Relaxed point defects in GeSi7 (P63mc)

Each is one defect in a periodic cell, named by the atoms that it adds and removes. Nearby atoms may have rearranged, and its site needn't be the most stable one. Unless it was free, the lattice is the bulk crystal's, which may come from another functional.

One Si vacancy (Ge12Si83, charge -1, atomic moments summing to 0.5 μB), loosely relaxed in r2SCAN:
95
Lattice="0 0 12.6772 11.5732 6.6818 0 0 13.3636 0" pbc="T T T"
Si 1.933 3.348 0.004
Si 7.741 6.72 0.046
Ge 11.559 6.723 0.033
Si 1.928 10.035 -0.001
Si 5.806 10.026 0.027
Ge 7.719 13.361 0.003
Si 5.803 16.71 0
Si 9.674 10.227 0.271
Si 11.453 13.117 2.319
Si 3.84 13.313 2.343
Si 9.616 16.682 2.345
Si 1.872 3.332 2.358
Si 3.86 6.659 2.401
Si 7.74 6.765 2.398
Si 11.496 6.805 2.43
Si 1.893 9.992 2.354
Si 5.799 9.982 2.383
Si 7.828 13.123 2.391
Si 5.844 16.66 2.354
Si 9.704 11.361 2.773
Si 1.919 5.545 3.13
Ge 7.957 9.119 3.147
Si 5.776 12.2 3.143
Si 7.766 15.449 3.143
Ge 11.512 15.442 3.128
Si 5.835 5.563 3.166
Si 9.617 5.558 3.162
Si 3.854 8.905 3.161
Si 11.394 9.14 3.168
Si 1.872 12.263 3.163
Ge 3.847 15.562 3.159
Si 9.672 12.053 5.307
Si 1.909 5.53 5.508
Si 5.826 5.525 5.545
Si 3.861 8.914 5.536
Si 11.559 8.932 5.535
Si 1.936 12.214 5.54
Si 5.751 12.203 5.52
Si 11.557 15.528 5.541
Si 7.733 15.555 5.517
Si 9.61 18.889 5.541
Si 7.707 8.879 5.557
Si 3.854 15.565 5.568
Si 1.928 3.325 6.332
Ge 3.862 6.653 6.34
Si 1.913 9.984 6.32
Si 5.794 9.998 6.343
Si 3.856 13.334 6.336
Ge 7.772 13.267 6.258
Si 11.522 13.274 6.254
Si 5.804 16.662 6.325
Si 9.648 16.669 6.329
Si 7.724 6.669 6.365
Ge 11.557 6.671 6.355
Si 9.629 9.971 6.39
Si 11.546 13.343 8.631
Si 1.944 3.312 8.684
Si 3.855 6.662 8.739
Si 7.729 6.707 8.726
Si 1.892 9.995 8.676
Si 5.807 9.993 8.693
Si 9.616 9.994 8.72
Si 7.736 13.317 8.69
Si 3.854 13.362 8.688
Si 5.771 16.669 8.682
Si 9.66 16.677 8.686
Si 11.548 6.692 8.773
Si 3.86 4.423 9.497
Si 1.901 7.774 9.463
Si 5.791 7.786 9.509
Ge 3.855 11.109 9.5
Si 7.718 11.108 9.517
Ge 11.572 11.115 9.498
Si 5.8 14.449 9.47
Si 1.941 14.467 9.501
Si 9.653 14.459 9.476
Ge 7.716 17.81 9.507
Si 11.566 17.807 9.503
Si 9.632 7.826 9.605
Si 1.915 7.824 11.85
Si 1.961 1.136 11.879
Si 3.869 4.433 11.88
Si 0.007 4.47 11.902
Si 7.736 4.483 11.923
Si 5.835 7.821 11.884
Si 3.874 11.133 11.915
Si 7.743 11.112 11.894
Si 5.778 14.497 11.861
Si 9.686 14.481 11.859
Si 11.568 17.818 11.888
Si 9.626 7.961 12.028
Si 0.031 6.686 12.665
Ge 3.868 6.696 12.676
Si 3.866 13.364 12.669
Si 9.647 16.697 12.672

One Si vacancy (Ge12Si83, charge -3, atomic moments summing to 0.4 μB), loosely relaxed in r2SCAN:
95
Lattice="0 0 12.6772 11.5732 6.6818 0 0 13.3636 0" pbc="T T T"
Si 7.723 6.682 -0.001
Ge 7.721 13.36 0.002
Si 1.858 3.444 1.913
Si 5.781 3.344 2.321
Si 0.011 6.656 2.347
Si 5.75 10.043 2.348
Si 9.674 10.021 2.347
Si 3.838 13.395 2.316
Si 9.615 16.727 2.347
Si 0.002 0.052 2.375
Si 3.824 6.667 2.387
Si 7.697 6.661 2.355
Si 1.945 10.046 2.355
Si 7.715 13.364 2.408
Si 0.075 2.306 3.105
Ge 3.739 2.309 3.068
Si 1.899 5.502 3.137
Si 9.64 5.584 3.142
Si 1.925 12.27 3.142
Si 5.746 12.267 3.139
Si 5.767 5.554 3.152
Si 3.845 8.904 3.157
Ge 7.705 8.921 3.16
Si 9.653 12.238 3.159
Si 7.693 15.608 3.152
Ge 11.557 15.588 3.158
Si 3.843 2.247 5.506
Si 0.013 2.272 5.492
Si 1.901 5.55 5.513
Si 5.81 5.553 5.535
Si 9.628 5.562 5.53
Si 3.859 8.928 5.542
Si 1.956 12.243 5.527
Si 5.754 12.243 5.526
Si 9.676 12.235 5.543
Si 7.712 15.626 5.534
Si 0.002 8.901 5.579
Si 7.722 8.917 5.578
Ge 0.01 0.023 6.349
Si 1.934 3.348 6.333
Si 5.775 3.337 6.343
Si 7.719 6.683 6.349
Si 1.935 10.028 6.349
Si 3.859 13.39 6.331
Si 0.014 6.669 6.373
Ge 3.853 6.667 6.371
Si 5.788 10.028 6.353
Si 9.668 10.022 6.36
Ge 7.721 13.365 6.351
Si 9.65 16.709 6.351
Si 1.952 3.33 8.665
Si 5.729 3.331 8.703
Si 0.007 6.654 8.738
Si 7.715 6.699 8.705
Si 1.905 9.996 8.706
Si 5.802 10.007 8.711
Si 9.663 10.013 8.722
Si 3.842 13.405 8.691
Si 9.665 16.686 8.709
Si 0.02 0.016 8.759
Si 3.852 6.63 8.783
Si 7.715 13.356 8.758
Si 1.925 7.781 9.531
Si 5.786 7.787 9.522
Si 9.64 7.795 9.523
Si 0.005 11.135 9.517
Ge 3.85 11.15 9.512
Si 7.731 11.114 9.517
Si 5.779 14.479 9.513
Si 9.667 14.465 9.523
Ge 7.702 17.804 9.51
Si 1.946 1.147 9.554
Ge 0.045 4.41 9.645
Si 3.832 4.403 9.61
Si 1.965 1.596 11.927
Si 1.921 7.768 11.915
Si 5.784 7.784 11.902
Si 9.641 7.814 11.909
Si 7.746 11.092 11.898
Si 0.024 11.154 11.899
Si 3.838 11.2 11.928
Si 9.725 14.444 11.904
Si 5.766 14.507 11.898
Si 7.709 17.802 11.924
Si 3.539 4.147 12.034
Si 0.333 4.168 12.127
Ge 0.11 0.097 12.64
Si 5.723 3.378 12.641
Si 3.77 13.484 12.637
Si 0.048 6.534 12.674
Ge 3.844 6.529 12.656
Si 1.934 10.012 12.674
Si 5.773 10.029 12.671
Si 9.713 10.044 12.671
Si 9.666 16.698 12.67

One interstitial Ge atom (Ge13Si84, charge +2), relaxed in r2SCAN:
97
Lattice="0 0 12.6772 11.5732 6.6818 0 0 13.3636 0" pbc="T T T"
Si 5.758 3.357 0.034
Ge 3.846 6.704 0.035
Si 7.695 6.688 0.036
Ge 11.519 6.714 0.049
Si 1.905 10.003 0.046
Si 9.634 10.039 0.037
Si 3.868 13.397 0.044
Ge 7.695 13.37 0.032
Si 11.546 13.382 0.037
Si 1.907 3.441 0.061
Si 5.833 10.002 0.058
Si 9.546 16.677 0.063
Si 1.888 3.372 2.402
Si 5.787 3.365 2.381
Si 3.838 6.688 2.428
Si 7.691 6.666 2.381
Si 1.93 10.046 2.399
Si 5.753 10.038 2.4
Si 9.645 10.046 2.382
Si 3.833 13.348 2.397
Si 11.548 13.347 2.382
Si 7.695 13.369 2.427
Si 9.592 16.717 2.405
Si 11.55 6.691 2.452
Ge 3.835 2.24 3.182
Si 1.895 5.584 3.188
Si 5.768 5.572 3.186
Si 9.603 5.567 3.186
Si 3.836 8.918 3.185
Ge 7.7 8.91 3.187
Si 11.548 8.931 3.187
Si 1.907 12.255 3.187
Si 5.758 12.253 3.182
Si 9.626 12.253 3.187
Si 7.677 15.596 3.191
Ge 11.544 15.593 3.184
Si 3.844 2.246 5.591
Si 1.885 5.579 5.559
Si 5.792 5.567 5.558
Si 9.593 5.564 5.563
Si 3.842 8.945 5.562
Si 7.709 8.916 5.589
Si 11.554 8.957 5.564
Si 1.935 12.249 5.56
Si 5.748 12.249 5.559
Si 9.652 12.249 5.559
Si 7.687 15.625 5.561
Si 11.555 15.6 5.593
Si 1.916 3.363 6.337
Ge 11.557 6.695 6.349
Si 1.915 10.037 6.346
Si 5.781 10.031 6.333
Si 3.842 13.378 6.342
Si 9.623 16.711 6.338
Si 5.772 3.359 6.361
Ge 3.845 6.694 6.365
Si 7.696 6.694 6.36
Si 9.63 10.04 6.36
Ge 7.703 13.374 6.364
Si 11.555 13.377 6.361
Si 5.734 3.341 8.706
Si 1.926 3.414 8.681
Si 7.689 6.704 8.705
Si 1.881 9.989 8.699
Si 5.865 9.972 8.675
Si 9.605 10.025 8.705
Si 3.862 13.413 8.693
Si 11.542 13.398 8.707
Si 9.576 16.664 8.679
Si 3.838 6.695 8.759
Si 11.521 6.708 8.752
Si 7.689 13.367 8.757
Si 1.921 1.203 9.484
Si 3.847 4.47 9.528
Ge 7.683 4.464 9.523
Si 1.897 7.789 9.527
Si 5.779 7.79 9.527
Si 9.593 7.821 9.525
Ge 3.918 11.1 9.469
Si 7.714 11.143 9.528
Ge 11.542 11.156 9.523
Si 5.774 14.502 9.526
Si 9.625 14.48 9.523
Si 11.486 17.78 9.489
Ge 1.881 12.272 10.771
Si 1.95 1.235 11.93
Si 3.851 4.457 11.898
Si 7.68 4.474 11.927
Si 1.887 7.804 11.895
Si 5.804 7.813 11.896
Si 9.582 7.838 11.891
Si 7.72 11.123 11.898
Si 11.545 11.165 11.926
Si 5.766 14.518 11.893
Si 9.651 14.495 11.894
Si 11.475 17.749 11.937
Si 3.908 11.117 11.961

One interstitial Ge atom (Ge13Si84, charge -2), loosely relaxed in r2SCAN:
97
Lattice="0 0 12.6772 11.5732 6.6818 0 0 13.3636 0" pbc="T T T"
Si 1.909 3.348 0.001
Ge 3.834 6.652 0.008
Si 7.618 6.681 0.03
Si 1.925 9.994 0.019
Si 9.6 10.092 0.018
Si 3.882 13.37 0.019
Ge 7.739 13.408 0.002
Si 9.631 16.747 0.018
Ge 1.185 12.706 0.693
Si 5.798 3.347 2.349
Si 5.745 10.028 2.343
Si 11.559 13.337 2.347
Si 1.893 3.332 2.353
Si 3.835 6.662 2.402
Si 7.685 6.651 2.376
Si 1.944 10.047 2.387
Si 9.645 10.036 2.365
Si 3.834 13.319 2.39
Si 7.713 13.363 2.4
Si 9.613 16.715 2.369
Si 11.548 20.01 2.609
Si 1.889 5.546 3.153
Si 5.757 5.547 3.161
Si 9.576 5.539 3.211
Si 3.837 8.893 3.162
Ge 7.683 8.907 3.161
Si 11.543 8.918 3.181
Si 5.775 12.233 3.153
Si 9.634 12.248 3.157
Ge 3.843 15.578 3.167
Si 7.697 15.59 3.167
Ge 11.561 15.582 3.172
Si 1.939 12.222 3.337
Si 5.788 5.548 5.529
Si 1.892 5.557 5.529
Si 3.86 8.936 5.538
Si 5.78 12.228 5.525
Si 9.669 12.249 5.526
Si 7.709 15.625 5.542
Si 3.856 2.226 5.578
Si 9.615 5.558 5.576
Si 7.706 8.912 5.57
Si 11.57 8.928 5.557
Si 11.571 15.601 5.586
Si 1.972 12.229 5.677
Si 5.787 3.345 6.348
Si 1.93 3.352 6.334
Si 0 6.689 6.346
Si 7.69 6.678 6.32
Si 9.645 10.041 6.315
Ge 3.849 6.683 6.355
Si 1.947 10.002 6.379
Si 5.789 10.025 6.35
Si 3.908 13.363 6.351
Ge 7.726 13.372 6.356
Si 9.64 16.71 6.356
Ge 11.568 6.69 6.452
Si 1.96 3.345 8.675
Si 5.767 3.333 8.7
Si 7.631 6.718 8.654
Si 1.916 9.957 8.71
Si 5.791 10.018 8.704
Si 9.573 10.062 8.653
Si 3.927 13.392 8.676
Si 11.563 13.376 8.699
Si 9.663 16.687 8.704
Si 3.829 6.682 8.759
Si 7.717 13.383 8.761
Si 11.533 6.731 8.931
Si 9.488 7.879 9.432
Si 2.019 14.497 9.429
Si 3.865 4.451 9.505
Ge 7.721 4.478 9.497
Si 1.909 7.77 9.53
Si 5.749 7.811 9.509
Si 0.026 11.105 9.469
Ge 3.849 11.144 9.504
Ge 11.562 11.114 9.49
Si 7.697 11.16 9.506
Si 5.807 14.499 9.524
Si 9.662 14.486 9.514
Ge 11.325 6.927 11.476
Si 2.028 1.188 11.805
Si 9.304 7.977 11.799
Si 0.001 11.073 11.846
Si 3.868 4.41 11.881
Si 7.706 4.476 11.909
Si 1.915 7.779 11.899
Si 5.756 7.822 11.885
Si 3.853 11.144 11.919
Si 11.559 11.137 11.901
Si 7.701 11.165 11.882
Si 5.798 14.495 11.893
Si 9.707 14.538 11.883
Si 5.772 10.036 12.669
Si 11.57 13.363 12.674
Si 5.786 16.694 12.675

One interstitial Ge atom (Ge13Si84, charge -1, atomic moments summing to 0.3 μB), loosely relaxed in r2SCAN:
97
Lattice="0 0 12.6772 11.5732 6.6818 0 0 13.3636 0" pbc="T T T"
Si 5.785 3.341 0.002
Si 1.904 3.36 0.011
Ge 3.839 6.655 0.011
Si 7.633 6.684 0.025
Si 1.933 9.985 0.025
Si 9.602 10.103 0.025
Si 3.871 13.37 0.029
Ge 7.721 13.403 0.007
Si 11.566 13.368 0.002
Si 9.626 16.733 0.017
Ge 1.225 12.671 0.683
Si 5.801 3.353 2.35
Si 5.751 10.033 2.345
Si 11.563 13.34 2.349
Si 1.898 3.342 2.36
Si 3.842 6.671 2.403
Si 7.693 6.66 2.37
Si 1.948 10.046 2.394
Si 9.65 10.044 2.368
Si 3.84 13.328 2.398
Si 7.709 13.368 2.403
Si 9.62 16.716 2.367
Si 11.565 20.025 2.589
Ge 3.85 2.224 3.17
Si 9.592 5.548 3.196
Si 1.898 5.556 3.158
Si 5.767 5.555 3.161
Si 3.847 8.901 3.166
Ge 7.691 8.913 3.16
Si 11.552 8.928 3.182
Si 5.777 12.239 3.164
Si 9.636 12.257 3.159
Si 7.702 15.598 3.165
Ge 11.566 15.584 3.172
Si 1.947 12.226 3.344
Si 5.792 5.55 5.529
Si 1.895 5.56 5.534
Si 3.865 8.933 5.539
Si 5.773 12.229 5.536
Si 9.663 12.256 5.527
Si 7.708 15.625 5.54
Si 3.853 2.228 5.581
Si 9.618 5.561 5.565
Si 7.708 8.915 5.567
Si 11.566 8.93 5.557
Si 11.571 15.597 5.583
Si 1.968 12.226 5.683
Si 5.785 3.345 6.347
Si 1.925 3.351 6.334
Si 7.693 6.68 6.317
Si 9.641 10.047 6.313
Si 11.57 13.369 6.346
Si 9.639 16.709 6.345
Ge 3.853 6.681 6.356
Ge 11.562 6.689 6.448
Si 1.947 9.994 6.371
Si 5.789 10.024 6.352
Si 3.897 13.366 6.362
Ge 7.718 13.375 6.358
Si 9.572 10.071 8.648
Si 1.954 3.345 8.677
Si 5.762 3.333 8.699
Si 7.637 6.709 8.652
Si 1.921 9.95 8.699
Si 5.792 10.017 8.705
Si 3.909 13.392 8.69
Si 11.56 13.377 8.698
Si 9.656 16.679 8.691
Si 3.832 6.678 8.758
Si 7.706 13.383 8.76
Si 11.521 6.714 8.922
Si 9.485 7.89 9.426
Si 1.993 14.496 9.432
Si 3.861 4.448 9.508
Ge 7.719 4.471 9.496
Si 1.908 7.768 9.529
Si 5.754 7.805 9.506
Si 0.024 11.082 9.45
Ge 3.845 11.139 9.504
Ge 11.558 11.119 9.492
Si 7.694 11.161 9.507
Si 5.793 14.501 9.529
Si 9.652 14.481 9.512
Ge 11.317 6.859 11.481
Si 2.022 1.199 11.811
Si 9.32 7.993 11.797
Si 0 11.033 11.829
Si 3.863 4.412 11.883
Si 7.708 4.477 11.906
Si 1.912 7.777 11.896
Si 5.764 7.814 11.882
Si 3.854 11.14 11.918
Si 11.555 11.147 11.903
Si 7.697 11.163 11.882
Si 5.784 14.504 11.898
Si 9.689 14.525 11.884
Si 5.777 10.031 12.671

One interstitial Si atom (Ge12Si85, charge +2), relaxed in r2SCAN:
97
Lattice="0 0 12.6772 11.5732 6.6818 0 0 13.3636 0" pbc="T T T"
Si 5.759 3.358 0.036
Ge 3.846 6.706 0.036
Si 7.705 6.686 0.036
Si 11.526 6.709 0.043
Si 1.902 10.014 0.046
Si 9.642 10.035 0.038
Si 3.859 13.4 0.045
Ge 7.696 13.37 0.034
Si 11.547 13.381 0.039
Si 1.907 3.424 0.058
Si 5.835 9.999 0.058
Si 9.555 16.683 0.06
Si 1.886 3.371 2.399
Si 5.784 3.368 2.383
Si 3.834 6.692 2.43
Si 7.687 6.665 2.381
Si 11.548 6.692 2.409
Si 1.927 10.049 2.4
Si 5.752 10.038 2.401
Si 9.645 10.05 2.382
Si 3.833 13.349 2.398
Si 11.546 13.349 2.384
Si 7.692 13.373 2.43
Si 9.591 16.719 2.402
Ge 3.832 2.24 3.183
Si 1.892 5.583 3.188
Si 5.763 5.575 3.189
Si 9.605 5.572 3.175
Si 3.833 8.923 3.188
Ge 7.7 8.91 3.185
Si 11.545 8.926 3.176
Si 1.902 12.26 3.179
Si 5.756 12.253 3.185
Si 9.622 12.257 3.189
Si 7.676 15.602 3.191
Ge 11.542 15.596 3.185
Si 3.843 2.247 5.592
Si 1.883 5.578 5.559
Si 5.792 5.569 5.561
Si 9.595 5.566 5.553
Si 3.839 8.948 5.566
Si 7.711 8.914 5.587
Si 11.553 8.955 5.554
Si 9.65 12.25 5.562
Si 1.929 12.255 5.554
Si 5.745 12.25 5.563
Si 7.685 15.628 5.562
Si 11.554 15.6 5.594
Si 1.913 3.362 6.335
Ge 11.553 6.698 6.344
Si 1.91 10.045 6.347
Si 5.782 10.031 6.33
Si 3.836 13.38 6.343
Si 9.623 16.715 6.336
Si 5.77 3.36 6.363
Ge 3.842 6.695 6.365
Si 7.7 6.692 6.36
Si 9.631 10.038 6.359
Ge 7.701 13.376 6.365
Si 11.554 13.377 6.363
Si 5.732 3.341 8.708
Si 1.926 3.409 8.681
Si 7.696 6.702 8.708
Si 11.517 6.713 8.745
Si 1.876 9.993 8.704
Si 5.88 9.962 8.67
Si 9.611 10.023 8.707
Si 3.859 13.416 8.697
Si 11.543 13.397 8.708
Si 9.575 16.661 8.679
Si 3.837 6.697 8.759
Si 7.688 13.365 8.758
Si 1.909 1.201 9.498
Si 3.844 4.471 9.528
Ge 7.683 4.461 9.524
Si 1.896 7.791 9.531
Si 5.783 7.784 9.528
Si 9.597 7.821 9.539
Ge 3.936 11.093 9.462
Si 7.72 11.141 9.53
Ge 11.547 11.155 9.526
Si 5.773 14.502 9.529
Si 9.625 14.477 9.524
Si 11.474 17.793 9.497
Ge 1.913 12.231 10.721
Si 1.911 1.204 11.943
Si 3.848 4.454 11.899
Si 7.682 4.472 11.928
Si 1.885 7.811 11.898
Si 5.811 7.81 11.897
Si 9.617 7.819 11.912
Si 7.725 11.119 11.9
Si 11.551 11.164 11.929
Si 5.761 14.518 11.896
Si 9.653 14.497 11.896
Si 3.911 11.121 11.967
Si 11.476 17.795 11.952

One interstitial Si atom (Ge12Si85, charge -2), loosely relaxed in r2SCAN:
97
Lattice="0 0 12.6772 11.5732 6.6818 0 0 13.3636 0" pbc="T T T"
Si 5.734 3.35 0.025
Si 1.91 3.46 0.05
Si 7.694 6.662 0.018
Ge 3.883 6.763 0.033
Si 1.86 10.012 0.028
Si 5.791 9.994 0.019
Si 9.616 10.013 0.024
Si 3.899 13.33 0.036
Ge 7.71 13.341 0.009
Si 11.559 13.363 0.019
Si 9.535 16.605 0.047
Si 11.404 19.923 0.078
Si 1.869 3.357 2.383
Si 5.784 3.353 2.374
Si 7.68 6.648 2.371
Si 3.833 6.696 2.428
Si 11.521 6.66 2.412
Si 1.916 10.018 2.375
Si 5.736 10.02 2.367
Si 9.635 10.026 2.374
Si 3.809 13.345 2.378
Si 11.536 13.336 2.371
Si 7.69 13.35 2.412
Si 9.567 16.686 2.391
Si 5.736 12.233 3.142
Ge 3.818 2.234 3.176
Si 9.578 5.537 3.179
Si 1.88 5.573 3.166
Si 5.753 5.556 3.186
Si 3.815 8.921 3.199
Ge 7.679 8.895 3.181
Si 11.526 8.901 3.173
Si 1.885 12.226 3.167
Si 9.615 12.228 3.182
Si 7.659 15.575 3.204
Ge 11.527 15.581 3.188
Si 9.57 5.536 5.544
Si 1.867 5.572 5.53
Si 11.529 8.942 5.543
Si 1.918 12.231 5.543
Si 5.74 12.224 5.513
Si 3.823 2.231 5.587
Si 5.781 5.554 5.564
Si 7.688 8.899 5.59
Si 3.82 8.954 5.572
Si 9.644 12.229 5.556
Si 7.67 15.621 5.576
Si 11.539 15.59 5.599
Si 1.89 3.363 6.322
Si 3.851 13.351 6.31
Si 5.749 3.347 6.379
Ge 3.828 6.692 6.362
Si 7.694 6.676 6.37
Ge 11.531 6.676 6.353
Si 1.893 10.034 6.38
Si 5.768 10.028 6.353
Si 9.617 10.022 6.362
Ge 7.688 13.358 6.359
Si 11.55 13.363 6.362
Si 9.612 16.701 6.372
Si 3.865 13.37 8.646
Si 5.722 3.327 8.733
Si 1.939 3.369 8.671
Si 7.697 6.693 8.726
Si 1.864 10.015 8.74
Si 5.784 10.012 8.707
Si 9.591 10.001 8.717
Si 11.55 13.381 8.716
Si 9.644 16.691 8.723
Si 3.836 6.683 8.768
Si 11.557 6.682 8.765
Si 7.687 13.36 8.765
Si 1.983 1.151 9.411
Si 1.903 7.798 9.53
Si 5.782 7.804 9.512
Si 9.626 7.792 9.534
Ge 3.836 11.134 9.529
Si 7.694 11.124 9.526
Ge 11.55 11.126 9.519
Si 5.751 14.478 9.521
Si 9.634 14.476 9.517
Ge 7.691 17.803 9.531
Si 3.831 4.459 9.557
Si 11.542 17.824 9.576
Ge 1.734 13.025 11.378
Si 3.022 1.886 11.469
Si 7.683 4.437 11.943
Si 3.847 4.53 11.931
Si 1.894 7.812 11.905
Si 5.841 7.821 11.88
Si 9.614 7.799 11.912
Si 3.845 11.094 11.944
Si 7.703 11.092 11.901
Si 11.539 11.145 11.928
Si 9.663 14.446 11.887
Si 5.761 14.502 11.888
Si 11.427 17.708 11.964

One interstitial Si atom (Ge12Si85, charge -1, atomic moments summing to 0.3 μB), loosely relaxed in r2SCAN:
97
Lattice="0 0 12.6772 11.5732 6.6818 0 0 13.3636 0" pbc="T T T"
Si 5.733 3.353 0.021
Si 1.905 3.454 0.049
Si 7.692 6.664 0.02
Ge 3.875 6.763 0.035
Si 1.859 10.013 0.025
Si 5.788 9.995 0.021
Si 9.615 10.009 0.023
Si 3.907 13.323 0.041
Ge 7.707 13.341 0.011
Si 11.554 13.36 0.021
Si 9.533 16.608 0.049
Si 11.407 19.93 0.078
Si 1.873 3.352 2.382
Si 5.785 3.351 2.371
Si 7.679 6.649 2.37
Si 3.833 6.695 2.428
Si 11.525 6.662 2.413
Si 1.918 10.019 2.372
Si 5.738 10.017 2.367
Si 9.635 10.027 2.372
Si 3.809 13.344 2.383
Si 11.536 13.335 2.37
Si 7.692 13.352 2.411
Si 9.571 16.686 2.392
Si 5.743 12.232 3.144
Ge 3.823 2.234 3.177
Si 9.583 5.54 3.178
Si 1.884 5.57 3.166
Si 5.755 5.558 3.187
Si 3.82 8.919 3.198
Ge 7.682 8.896 3.182
Si 11.531 8.902 3.174
Si 1.886 12.227 3.169
Si 9.616 12.232 3.185
Si 7.664 15.577 3.203
Ge 11.532 15.581 3.187
Si 9.577 5.537 5.549
Si 1.875 5.571 5.534
Si 11.538 8.938 5.549
Si 1.919 12.232 5.547
Si 5.747 12.223 5.515
Si 3.829 2.23 5.587
Si 5.782 5.555 5.565
Si 7.691 8.899 5.59
Si 3.824 8.952 5.573
Si 9.646 12.233 5.56
Si 7.675 15.616 5.576
Si 11.541 15.59 5.597
Si 1.897 3.361 6.327
Si 3.854 13.349 6.309
Si 5.753 3.346 6.38
Ge 3.831 6.692 6.365
Si 7.694 6.676 6.372
Ge 11.535 6.676 6.355
Si 1.893 10.031 6.381
Si 5.771 10.024 6.354
Si 9.619 10.021 6.365
Ge 7.689 13.356 6.364
Si 11.552 13.363 6.365
Si 9.614 16.699 6.373
Si 3.868 13.363 8.644
Si 5.721 3.33 8.733
Si 1.926 3.382 8.676
Si 7.692 6.693 8.726
Si 1.864 10.016 8.741
Si 5.788 10.008 8.705
Si 9.589 10.006 8.717
Si 11.547 13.387 8.717
Si 9.64 16.694 8.724
Si 3.832 6.688 8.767
Si 11.545 6.684 8.764
Si 7.687 13.358 8.766
Si 1.98 1.15 9.399
Ge 7.688 4.441 9.53
Si 1.898 7.8 9.531
Si 5.779 7.802 9.514
Si 9.617 7.798 9.532
Ge 3.838 11.128 9.522
Si 7.692 11.125 9.528
Ge 11.54 11.136 9.521
Si 5.748 14.479 9.517
Si 9.63 14.479 9.517
Si 3.827 4.461 9.554
Si 11.539 17.824 9.576
Ge 1.747 13.021 11.375
Si 3.027 1.877 11.458
Si 7.68 4.438 11.939
Si 3.839 4.53 11.93
Si 1.885 7.811 11.905
Si 5.833 7.82 11.882
Si 9.61 7.794 11.908
Si 3.842 11.09 11.933
Si 7.699 11.093 11.901
Si 11.533 11.142 11.927
Si 9.658 14.447 11.887
Si 5.759 14.504 11.882
Si 11.422 17.713 11.964
